Relaxed structures: Fm-3m Au(110) on I4/mmm PbF4(001)

3 cells of Au(110) on 2 of PbF4(001), with [001] along [100]; the film is strained by +4.1% and −1.8% in the plane and −1.7% along its normal. The learned potential PET-MAD placed the film on the substrate, for up to three pairs of terminations. DFT then relaxed up to 6 Å on each side of the interface, with the rest of the substrate held and the rest of the film rigid, and the same atoms of each slab alone.

The interface (Au24F40Pb10), relaxed in r2SCAN+rVV10:
74
Lattice="4.2807 0 0 0 8.5613 0 0 0 44.8" pbc="T T F"
F 4.27 0.003 7.118
F 4.27 4.284 7.118
F 4.274 2.141 9.033
F 2.136 4.276 9.033
F 4.274 6.421 9.033
F 2.136 8.557 9.033
Pb 4.277 0.001 9.074
Pb 4.277 4.282 9.074
F 0.001 0.005 11.044
F 0.001 4.285 11.044
F 2.142 2.143 11.096
F 2.142 6.423 11.096
F 2.14 0 13.069
F 0 2.14 13.069
Pb 2.14 2.14 13.069
F 2.14 4.281 13.069
F 0 6.421 13.069
Pb 2.14 6.421 13.069
F 0 0 14.933
F 0 4.281 14.933
F 2.14 2.14 15.05
F 2.14 6.421 15.05
Pb 0 0 16.914
F 2.14 0 16.914
F 0 2.14 16.914
Pb 0 4.281 16.914
F 2.14 4.281 16.914
F 0 6.421 16.914
F 2.14 2.14 18.778
F 2.14 6.421 18.778
F 0 0 18.895
F 0 4.281 18.895
F 2.14 0 20.76
F 0 2.14 20.76
Pb 2.14 2.14 20.76
F 2.14 4.281 20.76
F 0 6.421 20.76
Pb 2.14 6.421 20.76
F 0.034 8.38 22.6
F 0.083 4.233 22.654
F 2.066 2.288 22.833
F 2.02 6.497 22.846
Pb 0.778 3.52 24.419
Pb 0.745 7.772 24.404
F 0.536 1.409 24.77
F 2.877 3.669 24.986
F 0.633 5.679 25.029
F 2.851 7.886 24.976
F 0.759 3.364 26.546
F 0.728 7.974 26.54
Au 3.01 2.82 27.844
Au 3.002 8.532 27.827
Au 3.037 5.673 27.902
Au 0.893 1.387 29.098
Au 0.896 4.254 29.167
Au 0.897 7.086 29.161
Au 3.036 2.794 30.6
Au 3.036 5.655 30.646
Au 3.036 8.515 30.59
Au 0.89 1.363 31.996
Au 0.894 4.207 32.013
Au 0.893 7.084 32.01
Au 3.03 2.785 33.455
Au 3.03 5.639 33.455
Au 3.03 8.493 33.455
Au 0.889 1.36 34.819
Au 0.889 4.213 34.819
Au 0.889 7.067 34.819
Au 3.031 2.785 36.427
Au 3.031 5.639 36.427
Au 3.031 8.493 36.427
Au 0.893 1.357 37.611
Au 0.893 4.211 37.611
Au 0.893 7.065 37.611

The strained slab of Fm-3m Au(110) alone (Au24), relaxed in r2SCAN+rVV10:
24
Lattice="4.2807 0 0 0 8.5613 0 0 0 23.04" pbc="T T F"
Au 3.053 2.78 6.659
Au 3.053 5.634 6.659
Au 3.053 8.488 6.659
Au 0.912 1.353 7.837
Au 0.912 4.207 7.837
Au 0.912 7.06 7.837
Au 3.05 2.778 9.421
Au 3.05 5.632 9.421
Au 3.05 8.486 9.421
Au 0.909 1.351 10.774
Au 0.909 4.205 10.774
Au 0.909 7.059 10.774
Au 3.049 2.779 12.263
Au 3.049 5.632 12.263
Au 3.049 8.486 12.263
Au 0.909 1.353 13.627
Au 0.909 4.207 13.627
Au 0.909 7.06 13.627
Au 3.051 2.778 15.235
Au 3.051 5.632 15.235
Au 3.051 8.486 15.235
Au 0.912 1.35 16.419
Au 0.912 4.204 16.419
Au 0.912 7.058 16.419
